Relaxed structures: Fm-3m Al(100) on P-3m1 Pr2O2Se(01-11)

8 cells of Al(100) on 2 of Pr2O2Se(01-11), with [001] along [2-1-10]; the film is strained by +1.3% and −0.8% in the plane and −0.1% along its normal. The learned potential PET-MAD placed the film on the substrate, for up to three pairs of terminations. DFT then relaxed up to 6 Å on each side of the interface, with the rest of the substrate held and the rest of the film rigid, and the same atoms of each slab alone.

The interface (48 Al, 24 O, 24 Pr and 12 Se atoms), relaxed in r2SCAN+rVV10:
108
Lattice="4.0284 0 0 0 15.7889 0 0 0 43.2" pbc="T T F"
O 4.025 3.285 6.822
O 2.011 11.179 6.822
Se 2.012 7.686 7.331
Se 4.026 15.581 7.331
Pr 2.009 2.217 7.377
Pr 4.023 10.111 7.377
Pr 4.026 5.369 7.765
Pr 2.012 13.263 7.765
O 2.014 4.346 8.549
O 0 12.241 8.549
O 2.012 1.701 9.737
O 4.027 9.596 9.737
Pr 4.025 0.624 10.504
Pr 2.011 8.518 10.504
Se 4.026 6.187 10.685
Se 2.012 14.082 10.685
Pr 2.013 3.835 10.862
Pr 4.027 11.729 10.862
O 0 2.76 11.622
O 2.014 10.654 11.622
O 0 0.138 12.923
O 2.014 8.032 12.923
Pr 0 6.967 13.694
Pr 2.014 14.862 13.694
Se 2.014 4.625 13.837
Se 0 12.52 13.837
Pr 0 2.283 13.979
Pr 2.014 10.177 13.979
O 2.014 1.218 14.751
O 0 9.112 14.751
O 0 6.491 16.052
O 2.014 14.385 16.052
Pr 2.014 5.426 16.824
Pr 0 13.32 16.824
Se 0 3.083 16.966
Se 2.014 10.978 16.966
Pr 2.014 0.741 17.109
Pr 0 8.636 17.109
O 2.014 7.571 17.881
O 0 15.465 17.881
O 2.015 4.908 19.172
O 0.001 12.85 19.183
Pr 2.015 11.768 19.946
Pr 0.001 3.851 19.98
Se 0.001 9.442 20.084
Se 2.015 1.532 20.221
Pr 2.015 7.081 20.205
Pr 0.001 14.984 20.259
O 0.001 6.018 20.947
O 2.015 13.915 21.029
O 2.016 11.264 22.279
O 0.002 3.453 22.408
Se 2.016 7.906 23.107
Pr 0.001 10.128 23.064
Pr 2.016 2.468 23.302
Pr 0.002 5.681 23.298
Se 0.002 15.768 23.313
Pr 2.016 13.357 23.363
O 0.002 12.278 24.145
O 2.016 4.797 24.219
Al 0.003 11.837 25.93
Al 0.003 15.503 25.904
Al 2.017 5.35 25.978
Al 0.003 7.516 26.246
Al 2.017 9.687 26.19
Al 0.003 3.351 26.349
Al 2.018 1.498 26.471
Al 2.017 13.723 26.561
Al 0.004 5.57 28.209
Al 2.018 7.543 28.184
Al 0.004 9.562 28.223
Al 2.018 3.633 28.309
Al 2.018 11.495 28.251
Al 0.004 1.597 28.433
Al 0.004 13.482 28.388
Al 2.018 15.472 28.515
Al 2.018 5.629 30.298
Al 0.004 7.578 30.324
Al 2.018 9.496 30.326
Al 0.004 11.456 30.317
Al 2.018 1.698 30.424
Al 0.004 3.642 30.356
Al 2.018 13.418 30.416
Al 0.004 15.42 30.415
Al 0.004 1.634 32.409
Al 2.018 3.608 32.409
Al 0.004 5.581 32.409
Al 2.018 7.555 32.409
Al 0.004 9.528 32.409
Al 2.018 11.502 32.409
Al 0.004 13.476 32.409
Al 2.018 15.449 32.409
Al 2.018 1.633 34.418
Al 0.004 3.607 34.418
Al 2.018 5.58 34.418
Al 0.004 7.554 34.418
Al 2.018 9.528 34.418
Al 0.004 11.501 34.418
Al 2.018 13.475 34.418
Al 0.004 15.449 34.418
Al 0.005 1.632 36.444
Al 2.02 3.605 36.444
Al 0.005 5.579 36.444
Al 2.02 7.553 36.444
Al 0.005 9.526 36.444
Al 2.02 11.5 36.444
Al 0.005 13.473 36.444
Al 2.02 15.447 36.444

The slab of P-3m1 Pr2O2Se(01-11) alone (24 O, 24 Pr and 12 Se atoms), relaxed in r2SCAN+rVV10:
60
Lattice="4.0284 0 0 0 15.7889 0 0 0 30.24" pbc="T T F"
O 4.025 3.285 6.534
O 2.011 11.179 6.534
Se 2.012 7.686 7.042
Se 4.026 15.581 7.042
Pr 2.009 2.217 7.088
Pr 4.023 10.111 7.088
Pr 4.026 5.369 7.476
Pr 2.012 13.263 7.476
O 2.014 4.346 8.26
O 0 12.241 8.26
O 2.012 1.701 9.448
O 4.027 9.596 9.448
Pr 4.025 0.624 10.216
Pr 2.011 8.518 10.216
Se 4.026 6.187 10.396
Se 2.012 14.082 10.396
Pr 2.013 3.835 10.573
Pr 4.027 11.729 10.573
O 0 2.76 11.333
O 2.014 10.654 11.333
O 0 0.138 12.634
O 2.014 8.032 12.634
Pr 0 6.967 13.406
Pr 2.014 14.862 13.406
Se 2.014 4.625 13.548
Se 0 12.52 13.548
Pr 0 2.283 13.69
Pr 2.014 10.177 13.69
O 2.014 1.218 14.462
O 0 9.112 14.462
O 0 6.491 15.763
O 2.014 14.385 15.763
Pr 2.014 5.426 16.535
Pr 0 13.32 16.535
Se 0 3.083 16.677
Se 2.014 10.978 16.677
Pr 2.014 0.741 16.82
Pr 0 8.636 16.82
O 2.014 7.571 17.592
O 0 15.465 17.592
O 2.014 4.969 18.896
O 0 12.863 18.896
Pr 0 3.896 19.63
Pr 2.014 11.79 19.63
Se 2.014 1.54 19.79
Se 0 9.435 19.79
Pr 2.014 7.099 20
Pr 0 14.994 20
O 0 6.028 20.75
O 2.014 13.923 20.75
O 0 3.35 21.913
O 2.014 11.245 21.913
Pr 2.014 2.325 22.683
Pr 0 10.219 22.683
Se 0 0.018 23.123
Pr 0 5.466 23.068
Se 2.014 7.913 23.123
Pr 2.014 13.361 23.068
O 2.014 4.416 23.645
O 0 12.311 23.645

The strained slab of Fm-3m Al(100) alone (48 Al atoms), relaxed in r2SCAN+rVV10:
48
Lattice="4.0284 0 0 0 15.7889 0 0 0 24" pbc="T T F"
Al 2.025 1.631 6.957
Al 0.011 3.605 6.957
Al 2.025 5.579 6.957
Al 0.011 7.552 6.957
Al 2.025 9.526 6.957
Al 0.011 11.499 6.957
Al 2.025 13.473 6.957
Al 0.011 15.446 6.957
Al 0.009 1.632 8.982
Al 2.023 3.605 8.982
Al 0.009 5.579 8.982
Al 2.023 7.552 8.982
Al 0.009 9.526 8.982
Al 2.023 11.5 8.982
Al 0.009 13.473 8.982
Al 2.023 15.447 8.982
Al 2.022 1.631 10.991
Al 0.008 3.605 10.991
Al 2.022 5.579 10.991
Al 0.008 7.552 10.991
Al 2.022 9.526 10.991
Al 0.008 11.499 10.991
Al 2.022 13.473 10.991
Al 0.008 15.446 10.991
Al 0.007 1.632 13.008
Al 2.021 3.605 13.008
Al 0.007 5.579 13.008
Al 2.021 7.552 13.008
Al 0.007 9.526 13.008
Al 2.021 11.5 13.008
Al 0.007 13.473 13.008
Al 2.021 15.447 13.008
Al 2.021 1.631 15.017
Al 0.007 3.604 15.017
Al 2.021 5.578 15.017
Al 0.007 7.552 15.017
Al 2.021 9.525 15.017
Al 0.007 11.499 15.017
Al 2.021 13.473 15.017
Al 0.007 15.446 15.017
Al 0.009 1.629 17.043
Al 2.023 3.603 17.043
Al 0.009 5.577 17.043
Al 2.023 7.55 17.043
Al 0.009 9.524 17.043
Al 2.023 11.497 17.043
Al 0.009 13.471 17.043
Al 2.023 15.445 17.043
